Relaxed structures: R-3m Ti5Al2C3(0001) on P63/mmc MoS2(0001)

1 cell of Ti5Al2C3(0001) on 1 of MoS2(0001), with [11-20] along [11-20]; the film is strained by +3.7% and +3.7% in the plane and −1.9% along its normal. The learned potential PET-MAD placed the film on the substrate, for up to three pairs of terminations. DFT then relaxed up to 6 Å on each side of the interface, with the rest of the substrate held and the rest of the film rigid, and the same atoms of each slab alone.

The strained slab of R-3m Ti5Al2C3(0001) alone (2 Al, 3 C and 5 Ti atoms), relaxed in r2SCAN+rVV10:
10
Lattice="3.1748 0 0 -1.5874 2.7494 0 0 0 26.88" pbc="T T F"
Ti 1.577 0.924 6.669
C 3.161 0.009 7.621
Ti -0.014 1.843 8.95
C 1.573 0.926 10.211
Ti 3.16 0.01 11.247
Al -0.015 1.842 13.505
Ti 3.16 0.008 15.716
C 1.574 0.926 16.837
Ti -0.014 1.842 17.967
Al 3.167 0.009 20.15
